Relaxed structures: Fd-3m Ti2C(100) on P-6m2 WC(10-10)

2 cells of Ti2C(100) on 9 of WC(10-10), with [010] along [0001]; the film is strained by +1.2% and −1.3% in the plane and +0.2% along its normal. The learned potential PET-MAD placed the film on the substrate, for up to three pairs of terminations. DFT then relaxed up to 6 Å on each side of the interface, with the rest of the substrate held and the rest of the film rigid, and the same atoms of each slab alone.

The interface (69 C, 48 Ti and 45 W atoms), relaxed in r2SCAN+rVV10:
162
Lattice="8.4986 0 0 0 8.7147 0 0 0 38.4" pbc="T T F"
W 2.83 0 7.563
W 5.663 0 7.563
W 8.496 0 7.563
W 2.83 2.904 7.563
W 5.663 2.904 7.563
W 8.496 2.904 7.563
W 2.83 5.809 7.563
W 5.663 5.809 7.563
W 8.496 5.809 7.563
C 1.413 1.452 8.289
C 4.246 1.452 8.289
C 7.079 1.452 8.289
C 1.413 4.357 8.289
C 4.246 4.357 8.289
C 7.079 4.357 8.289
C 1.413 7.262 8.289
C 4.246 7.262 8.289
C 7.079 7.262 8.289
W 2.831 1.452 9.994
W 5.664 1.452 9.994
W 8.497 1.452 9.994
W 2.831 4.357 9.994
W 5.664 4.357 9.994
W 8.497 4.357 9.994
W 2.831 7.262 9.994
W 5.664 7.262 9.994
W 8.497 7.262 9.994
C 1.411 0 10.85
C 4.244 0 10.85
C 7.077 0 10.85
C 1.411 2.905 10.85
C 4.244 2.905 10.85
C 7.077 2.905 10.85
C 1.411 5.81 10.85
C 4.244 5.81 10.85
C 7.077 5.81 10.85
W 0 0 12.524
W 2.833 0 12.524
W 5.666 0 12.524
W 0 2.905 12.524
W 2.833 2.905 12.524
W 5.666 2.905 12.524
W 0 5.81 12.524
W 2.833 5.81 12.524
W 5.666 5.81 12.524
C 1.416 1.452 13.363
C 4.249 1.452 13.363
C 7.082 1.452 13.363
C 1.416 4.357 13.363
C 4.249 4.357 13.363
C 7.082 4.357 13.363
C 1.416 7.262 13.363
C 4.249 7.262 13.363
C 7.082 7.262 13.363
W 2.83 1.447 15.027
W 5.671 1.461 15.036
W 8.497 4.343 15.046
W 2.831 4.357 15.034
W 5.668 4.356 15.043
W 0.001 7.265 15.024
W 2.83 7.259 15.042
W 5.662 7.257 15.03
W 0 1.461 15.065
C 4.263 2.914 15.827
C 7.078 5.803 15.826
C 4.241 8.701 15.849
C 1.419 0 15.89
C 7.088 0.019 15.862
C 1.399 2.899 15.893
C 1.414 5.805 15.865
C 4.242 5.811 15.9
C 7.097 2.908 15.951
W 2.85 2.906 17.472
W 0.002 5.826 17.476
W 5.661 5.803 17.543
W 5.675 8.713 17.494
W 5.653 2.889 17.582
W 2.817 5.791 17.603
W 2.843 8.704 17.553
W 8.491 8.708 17.581
W 0.034 2.924 17.699
C 4.266 1.451 18.088
C 7.074 7.273 18.087
C 1.454 4.367 18.3
C 4.194 4.32 18.385
C 1.339 7.185 18.383
C 1.556 1.401 18.496
C 7.054 4.468 18.471
C 4.237 7.236 18.523
C 7.007 1.377 18.603
C 2.325 1.033 19.791
C 6.732 5.229 19.796
C 4.675 7.638 19.911
Ti 4.631 1.073 20.04
Ti 2.45 3.417 20.014
Ti 6.816 7.515 20.007
Ti 0.213 1.136 20.144
Ti 0.461 5.268 20.085
Ti 4.541 5.482 20.134
Ti 2.519 7.564 20.102
Ti 6.782 3.15 20.178
C 0.331 3.154 20.188
Ti 2.497 1.021 21.99
Ti 6.751 5.323 22.006
Ti 4.572 7.666 22.029
C 4.561 1.059 22.191
Ti 0.32 3.316 22.226
C 0.327 5.418 22.212
C 2.457 7.643 22.217
Ti 6.669 1.117 22.326
Ti 4.611 3.167 22.285
C 6.721 3.247 22.275
Ti 2.449 5.494 22.268
Ti 0.358 7.521 22.284
Ti 4.592 1.123 24.312
Ti 0.364 5.492 24.314
Ti 2.428 7.537 24.31
Ti 0.29 0.992 24.42
C 6.684 1.058 24.397
C 4.574 3.237 24.377
Ti 6.658 3.173 24.352
Ti 2.487 3.319 24.422
C 2.459 5.434 24.378
Ti 4.551 5.356 24.414
C 0.333 7.595 24.372
Ti 6.729 7.661 24.426
Ti 6.732 0.992 26.475
C 0.329 1.056 26.527
C 2.455 3.242 26.526
Ti 4.546 3.309 26.474
Ti 2.483 5.349 26.475
C 4.578 5.413 26.527
C 6.704 7.599 26.526
Ti 0.297 7.666 26.474
Ti 2.422 1.134 26.557
Ti 0.358 3.167 26.555
Ti 6.671 5.491 26.557
Ti 4.607 7.524 26.555
Ti 4.559 1.003 28.649
Ti 0.359 1.134 28.631
C 2.46 1.055 28.644
C 0.32 3.247 28.643
Ti 2.419 3.167 28.63
Ti 6.721 3.303 28.648
Ti 0.31 5.36 28.649
C 6.71 5.412 28.644
Ti 4.608 5.491 28.631
Ti 6.668 7.524 28.63
C 4.57 7.604 28.643
Ti 2.472 7.66 28.648
Ti 6.652 1.158 30.64
Ti 4.629 3.146 30.635
Ti 2.402 5.516 30.64
Ti 0.379 7.503 30.635
Ti 2.502 0.98 30.704
Ti 0.278 3.322 30.703
Ti 6.751 5.338 30.704
Ti 4.527 7.68 30.703
C 4.587 1.059 30.858
C 6.693 3.24 30.859
C 0.338 5.417 30.858
C 2.444 7.598 30.859

The strained slab of Fd-3m Ti2C(100) alone (24 C and 48 Ti atoms), relaxed in r2SCAN+rVV10:
72
Lattice="8.4986 0 0 0 8.7147 0 0 0 24" pbc="T T F"
C 2.175 0.776 6.547
C 0.083 2.944 6.547
C 6.425 5.133 6.547
C 4.332 7.301 6.547
Ti 4.265 0.683 6.718
Ti 6.492 3.036 6.718
Ti 0.016 5.04 6.718
Ti 2.242 7.394 6.718
Ti 0.13 0.881 6.764
Ti 2.129 2.838 6.764
Ti 4.379 5.239 6.764
Ti 6.378 7.196 6.764
Ti 2.213 0.714 8.728
Ti 0.045 3.005 8.729
Ti 6.463 5.072 8.728
Ti 4.294 7.363 8.729
C 4.308 0.758 8.783
Ti 6.401 0.85 8.803
Ti 4.355 2.869 8.803
C 6.449 2.961 8.784
C 0.058 5.116 8.783
Ti 2.152 5.208 8.803
Ti 0.106 7.227 8.803
C 2.2 7.319 8.784
Ti 4.354 0.842 10.871
C 6.439 0.772 10.912
C 4.317 2.948 10.912
Ti 6.404 2.877 10.872
C 2.19 5.129 10.912
Ti 0.104 5.199 10.871
Ti 2.154 7.235 10.871
C 0.068 7.305 10.912
Ti 0.026 0.694 10.966
Ti 2.232 3.026 10.966
Ti 4.275 5.051 10.966
Ti 6.481 7.383 10.966
Ti 6.471 0.701 13.017
Ti 4.285 3.018 13.016
Ti 2.222 5.059 13.017
Ti 0.036 7.376 13.016
C 0.068 0.765 13.069
Ti 2.161 0.843 13.098
Ti 0.097 2.876 13.097
C 2.194 2.951 13.068
C 4.317 5.123 13.069
Ti 6.41 5.2 13.098
Ti 4.346 7.234 13.097
C 6.443 7.309 13.068
Ti 4.298 0.712 15.191
Ti 0.098 0.843 15.172
C 2.199 0.764 15.185
Ti 2.158 2.877 15.171
C 0.059 2.956 15.185
Ti 6.46 3.012 15.189
Ti 0.049 5.07 15.191
C 6.448 5.122 15.185
Ti 4.347 5.2 15.172
Ti 6.407 7.234 15.171
C 4.308 7.313 15.185
Ti 2.21 7.37 15.189
Ti 2.241 0.69 17.245
Ti 6.391 0.868 17.181
Ti 4.367 2.855 17.177
Ti 0.017 3.032 17.244
Ti 6.49 5.047 17.245
Ti 2.141 5.225 17.181
Ti 0.118 7.213 17.177
Ti 4.266 7.389 17.244
C 4.326 0.769 17.4
C 6.432 2.95 17.4
C 0.076 5.126 17.4
C 2.183 7.307 17.4
